Relaxed surfaces of Sr2NbO4 (I4/mmm)

Miller indices refer to the conventional cell with roughly a = 4.1 Å, c = 12.7 Å. A slab's termination, or an adsorbate's site, needn't be the most stable one. Unless it was free, the lattice is the bulk crystal's, which may come from another functional.

A (102) slab (8 Nb, 32 O and 16 Sr atoms), relaxed in r2SCAN:
56
Lattice="4.0063 0 0 0 15.0481 0 0 0 30.66" pbc="T T F"
O 2.003 5.975 8.012
O 2.003 2.834 8.558
Sr 0 7.047 8.699
Nb 2.003 4.557 9.291
O 0 4.601 9.451
Sr 0 1.955 9.675
O 0 8.887 10.287
Sr 2.003 13.303 10.575
O 2.003 5.996 10.798
Nb 0 10.638 11.031
O 2.003 3.311 11.09
O 2.003 10.786 11.109
O 2.003 0.409 11.859
Sr 2.003 8.097 11.906
Sr 0 4.888 12.053
O 0 12.523 12.111
O 0 2.23 12.737
Nb 2.003 2.203 12.696
O 0 9.85 12.923
O 0 6.975 13.408
Sr 0 14.604 13.445
Sr 2.003 11.296 13.74
O 2.003 3.859 13.94
O 2.003 1.162 14.489
O 2.003 8.67 14.547
Nb 0 8.67 14.553
O 2.003 13.39 14.957
Sr 2.003 5.982 15.255
Sr 0 2.717 15.417
O 0 10.355 15.715
O 0 0.029 16.124
Nb 2.003 0.028 16.118
O 0 7.537 16.183
O 0 4.839 16.731
Sr 0 12.45 16.931
Sr 2.003 9.143 17.227
O 2.003 1.723 17.264
O 2.003 13.897 17.749
O 2.003 6.469 17.936
Nb 0 6.496 17.976
Sr 2.003 3.81 18.619
O 2.003 11.224 18.561
Sr 0 0.6 18.766
O 0 8.289 18.813
O 0 5.386 19.581
O 0 12.96 19.563
Nb 2.003 13.108 19.64
O 0 2.701 19.874
Sr 0 10.443 20.097
O 2.003 14.858 20.386
Sr 2.003 6.744 20.995
O 2.003 4.098 21.22
Nb 0 4.141 21.381
Sr 2.003 1.652 21.972
O 0 5.865 22.113
O 0 2.724 22.66

A (001) slab (6 Nb, 24 O and 12 Sr atoms, net moment 0.1 μB), relaxed in r2SCAN:
42
Lattice="5.6657 0 0 2.8328 8.4985 0 0 0 25.9329" pbc="T T F"
O 3.004 0.277 7.724
O 3.01 5.377 7.739
O 5.505 2.846 7.813
Sr 5.581 0.171 7.863
Sr 2.886 2.835 7.879
Sr 5.578 5.492 7.853
O 4.258 7.091 9.586
O 7.09 7.073 9.585
Nb 2.834 0 9.675
O 1.414 1.42 9.728
Nb 2.834 5.664 9.693
Nb 5.669 2.834 9.837
O 7.076 4.25 9.756
O 4.263 1.408 9.914
O 4.256 4.248 9.943
Sr 2.805 2.793 11.637
Sr 5.69 5.729 11.588
Sr 2.854 8.469 11.63
O 2.785 5.811 11.799
O 5.612 8.402 11.787
O 5.81 2.792 11.878
O 5.631 5.684 13.977
O 5.608 0.093 14.083
O 2.946 2.68 14.073
Sr 2.844 0.016 14.232
Sr 2.849 5.693 14.226
Sr 5.651 2.771 14.268
O 1.423 4.247 15.938
Nb 5.671 5.655 16.024
O 4.261 7.069 16.006
O 4.263 4.234 16.093
O 7.081 7.082 16.066
O 1.419 1.408 16.19
Nb 2.842 2.823 16.173
Nb 2.832 8.493 16.186
O 4.252 1.407 16.379
Sr 5.752 3.001 18.012
Sr 2.802 5.657 17.973
Sr 5.591 8.31 17.999
O 2.63 3.112 18.118
O 5.732 5.648 18.056
O 3.009 8.211 18.132
